Relaxed surfaces of TaLuSr2S6 (P21/c)

Miller indices refer to the conventional cell with roughly a = 7.7 Å, b = 14.0 Å, c = 8.4 Å, beta = 90.2°. A slab's termination, or an adsorbate's site, needn't be the most stable one. Unless it was free, the lattice is the bulk crystal's, which may come from another functional.

A (011) slab (8 Lu, 48 S, 16 Sr and 8 Ta atoms), relaxed in r2SCAN:
80
Lattice="7.707 0 0 -0.0298 16.3894 0 0 0 30.2629" pbc="T T F"
S 2.879 1.801 7.789
S 6.778 1.34 7.894
S 0.783 6.552 8.837
S 4.964 6.598 8.797
Sr 0.964 3.481 9.013
Sr 4.818 3.464 8.982
S 0.784 14.655 8.97
S 4.915 14.653 9.045
Lu 2.875 0.021 9.54
Ta 6.713 16.298 9.62
Sr 6.714 12.635 10.245
Ta 6.695 6.762 10.34
Sr 2.836 12.735 10.28
Lu 2.88 6.818 10.523
S 6.876 9.384 10.457
S 2.713 9.556 10.501
S 0.796 1.179 10.836
S 4.973 1.202 10.779
S 2.881 4.285 11.052
S 6.746 4.469 11.052
S 6.878 15.028 12.083
S 2.67 15.067 12.087
S 4.954 7.004 12.236
S 0.834 7.089 12.248
Lu 4.835 9.587 12.167
S 0.916 11.941 12.292
S 4.768 12.162 12.313
Ta 0.983 9.51 12.378
Lu 4.781 16.325 13.077
Ta 0.944 0.115 13.161
Sr 4.786 4.093 13.332
Sr 0.981 4.096 13.368
S 2.737 1.595 13.802
S 6.869 1.58 13.799
S 2.75 9.469 13.97
S 6.864 9.506 13.952
Sr 6.694 12.894 14.431
Sr 2.845 12.893 14.497
S 2.886 5.715 14.966
S 0.906 15.15 15.112
S 6.742 5.605 15.151
S 4.762 15.041 15.297
Sr 0.954 7.861 15.832
Sr 4.802 7.862 15.765
S 0.783 11.25 16.311
S 4.897 11.286 16.292
S 0.809 2.787 16.463
S 4.94 2.771 16.461
Sr 2.891 0.273 16.931
Sr 6.696 0.27 16.894
Ta 6.733 4.252 17.102
Lu 2.867 4.431 17.186
Ta 6.664 11.246 17.884
S 2.88 8.593 17.95
S 6.732 8.814 17.97
S 6.813 13.667 18.015
S 2.694 13.751 18.027
Lu 2.813 11.168 18.096
S 0.77 5.728 18.18
S 4.977 5.689 18.176
S 4.796 0.081 19.211
S 0.902 16.287 19.211
S 6.881 3.187 19.427
S 2.705 3.164 19.484
Lu 4.768 13.938 19.74
S 4.934 11.2 19.762
S 0.771 11.371 19.806
Ta 0.952 13.994 19.923
Sr 4.812 8.02 19.983
Sr 0.933 8.121 20.018
Ta 0.934 4.458 20.643
Lu 4.802 4.345 20.723
Sr 6.713 0.886 21.25
S 2.733 6.103 21.218
Sr 2.859 0.902 21.281
S 6.864 6.101 21.293
S 6.865 14.204 21.426
S 2.683 14.157 21.466
S 0.899 3.026 22.369
S 4.798 2.566 22.473

A (10-1) slab (8 Lu, 48 S, 16 Sr and 8 Ta atoms), relaxed in r2SCAN with the first 32 atoms held:
80
Lattice="11.4236 0 0 0 14.0375 0 0 0 26.2379" pbc="T T F"
S 6.917 1.488 10.924
S 1.405 5.57 11.197
S 3.643 0.185 11.355
Ta 3.817 6.266 11.376
Lu 9.453 0.84 11.464
S 9.532 6.823 11.571
S 6.007 7.215 11.813
Lu 6.085 13.197 11.92
Ta 0.298 7.772 12.008
S 0.472 13.853 12.029
S 2.71 8.467 12.187
S 8.621 12.549 12.46
S 11.025 9.922 12.661
S 5.231 10.933 12.728
Sr 7.938 9.565 12.828
Sr 2.287 11.475 12.831
Sr 4.479 2.546 13.41
Sr 10.129 4.456 13.407
S 7.186 3.915 13.509
S 1.391 2.903 13.577
S 3.795 5.53 13.778
S 9.707 1.449 14.051
Ta 0.695 0.753 14.229
S 0.521 6.834 14.208
Lu 6.331 6.179 14.318
S 6.41 0.196 14.425
S 2.885 13.842 14.667
Lu 2.963 7.859 14.774
S 8.773 7.203 14.883
Ta 8.6 13.285 14.862
S 11.011 12.589 15.04
S 5.499 8.507 15.313
S 10.796 6.655 7.173
S 7.414 2.472 7.464
S 4.749 0.807 7.747
Sr 10.006 3.948 7.68
Sr 4.791 4.054 7.844
S 1.795 3.951 7.856
S 7.508 5.858 8.277
S 1.496 0.243 8.536
Lu 1.416 6.332 8.651
Ta 7.008 0.617 8.773
S 9.148 13.756 8.952
S 3.913 7.016 9.092
Lu 9.253 7.585 9.051
Ta 3.433 13.395 9.229
S 5.941 12.5 9.342
S 2.709 11.196 9.586
S 0.393 8.562 9.719
S 8.218 9.81 9.773
Sr 5.22 9.639 9.984
Sr 10.745 11.368 10.011
Sr 1.612 2.539 10.459
S 10.123 3.193 10.625
Sr 7.413 4.516 10.721
S 4.408 4.024 10.782
S 8.008 11.043 15.456
Sr 5.003 11.535 15.517
S 2.294 10.212 15.613
Sr 10.805 9.558 15.779
Sr 1.671 4.349 16.227
Sr 7.197 2.62 16.254
S 0.6 1.544 16.519
S 4.199 2.791 16.465
S 9.707 4.178 16.652
S 6.476 5.482 16.896
Ta 8.984 6.376 17.008
S 8.504 14.034 17.146
Lu 3.163 0.567 17.187
S 3.268 6.737 17.286
Ta 5.409 7.636 17.464
Lu 11 13.351 17.587
S 10.92 7.262 17.702
S 4.909 12.876 17.961
S 10.621 10.97 18.382
Sr 7.625 11.073 18.394
S 7.668 7.825 18.49
Sr 2.41 10.967 18.558
S 5.002 9.491 18.774
S 1.62 13.673 19.065

A (101) slab (8 Lu, 48 S, 16 Sr and 8 Ta atoms), relaxed in r2SCAN with the first 32 atoms held:
80
Lattice="11.4638 0 0 0 14.0375 0 0 0 26.2281" pbc="T T F"
S 11.032 12.589 10.966
S 5.047 8.507 11.19
S 8.579 7.215 11.371
Ta 2.653 7.772 11.392
Lu 8.48 13.197 11.458
S 2.648 13.853 11.566
S 0.483 6.834 11.818
Lu 6.115 6.179 11.926
S 6.016 0.196 12.014
Ta 0.478 0.753 11.993
S 9.548 1.488 12.195
S 3.563 5.57 12.419
S 1.193 2.903 12.626
S 6.999 3.915 12.702
Sr 4.243 2.563 12.779
Sr 9.978 4.473 12.841
Sr 7.748 9.565 13.387
Sr 2.019 11.475 13.449
S 10.727 10.123 13.526
S 5.07 11.134 13.602
S 2.699 8.467 13.809
S 8.178 12.549 14.034
Ta 5.784 13.285 14.235
S 0.246 13.842 14.214
Lu 0.147 7.859 14.302
S 5.779 7.203 14.41
S 3.614 0.185 14.662
Lu 9.246 0.84 14.77
Ta 3.61 6.266 14.837
S 9.147 6.823 14.858
S 1.216 5.53 15.038
S 6.694 1.449 15.262
S 1.587 13.075 7.62
S 7.683 8.067 7.733
S 4.644 10.139 7.82
Sr 1.791 9.978 7.882
S 10.4 11.081 7.901
Sr 7.35 11.429 7.886
S 10.812 7.324 8.58
S 8.811 0.081 8.714
Lu 5.301 7.835 8.714
Ta 10.948 13.199 8.748
S 5.362 13.708 8.713
S 2.768 6.995 9.143
Lu 3.068 0.676 9.151
Ta 8.77 6.467 9.184
S 6.347 5.5 9.362
S 9.503 4.238 9.465
S 0.393 1.43 9.582
Sr 6.865 2.564 9.822
S 3.827 3.003 9.78
Sr 1.215 4.461 9.879
Sr 10.44 9.518 10.609
Sr 4.762 11.526 10.59
S 7.709 10.879 10.719
S 1.994 10.007 10.81
S 4.268 4.031 15.418
S 10.017 3.159 15.51
Sr 1.5 2.511 15.638
Sr 7.286 4.52 15.619
Sr 5.048 9.577 16.349
S 2.435 11.034 16.448
Sr 10.861 11.473 16.406
S 5.869 12.608 16.646
S 8.223 9.8 16.763
S 11.379 8.537 16.866
Ta 8.956 7.57 17.044
S 3.494 7.043 17.085
Lu 3.194 13.362 17.077
S 0.901 0.33 17.515
Ta 6.778 0.839 17.48
Lu 0.962 6.203 17.514
S 8.915 13.957 17.514
S 6.914 6.714 17.648
Sr 10.376 2.608 18.342
S 7.326 2.956 18.327
Sr 4.471 4.06 18.346
S 1.619 3.899 18.408
S 10.043 5.971 18.495
S 4.676 0.963 18.608
